Relaxed structures: CoPt7Si2

In CoPt7Si2, every Pt atom was replaced by Ni, Pd or Au. Each began in the structure of CoPt7Si2, and the atoms and the lattice relaxed within its symmetry.

CoPt7Si2 (I4/mmm), spin-polarized, relaxed in r2SCAN (VASP):
{"group": "I4/mmm", "cell": {"a": 3.932, "c": 19.563}, "sites": [["Co", "2a", 0, 0, 0], ["Pt", "2b", 0, 0, 0.5], ["Pt", "4d", 0, 0.5, 0.25], ["Pt", "8g", 0, 0.5, 0.101], ["Si", "4e", 0, 0, 0.3261]]}

CoNi7Si2 (I4/mmm), spin-polarized, not the ground state, relaxed in PBEsol (VASP):
{"group": "I4/mmm", "cell": {"a": 3.577, "c": 17.824}, "sites": [["Co", "2a", 0, 0, 0], ["Ni", "2b", 0, 0, 0.5], ["Ni", "4d", 0, 0.5, 0.25], ["Ni", "8g", 0, 0.5, 0.0947], ["Si", "4e", 0, 0, 0.3281]]}

CoPd7Si2 (I4/mmm), spin-polarized, relaxed in PBEsol (VASP):
{"group": "I4/mmm", "cell": {"a": 3.901, "c": 19.127}, "sites": [["Co", "2a", 0, 0, 0], ["Pd", "2b", 0, 0, 0.5], ["Pd", "4d", 0, 0.5, 0.25], ["Pd", "8g", 0, 0.5, 0.0997], ["Si", "4e", 0, 0, 0.3276]]}

CoAu7Si2 (I4/mmm), spin-polarized, relaxed in PBEsol (VASP):
{"group": "I4/mmm", "cell": {"a": 4.141, "c": 19.557}, "sites": [["Au", "2b", 0, 0, 0.5], ["Au", "4d", 0, 0.5, 0.25], ["Au", "8g", 0, 0.5, 0.0965], ["Co", "2a", 0, 0, 0], ["Si", "4e", 0, 0, 0.3277]]}

CoAu7Si2 (I4/mmm), held on the lattice of CoPt7Si2, spin-polarized, relaxed in r2SCAN (VASP):
{"group": "I4/mmm", "cell": {"a": 3.932, "c": 19.565}, "sites": [["Au", "2b", 0, 0, 0.5], ["Au", "4d", 0, 0.5, 0.25], ["Au", "8g", 0, 0.5, 0.0983], ["Co", "2a", 0, 0, 0], ["Si", "4e", 0, 0, 0.3266]]}

CoAu7Si2 (I4/mmm), held on the lattice of CoPt7Si2, spin-polarized, relaxed in PBEsol (VASP):
{"group": "I4/mmm", "cell": {"a": 3.912, "c": 19.424}, "sites": [["Au", "2b", 0, 0, 0.5], ["Au", "4d", 0, 0.5, 0.25], ["Au", "8g", 0, 0.5, 0.0973], ["Co", "2a", 0, 0, 0], ["Si", "4e", 0, 0, 0.3273]]}
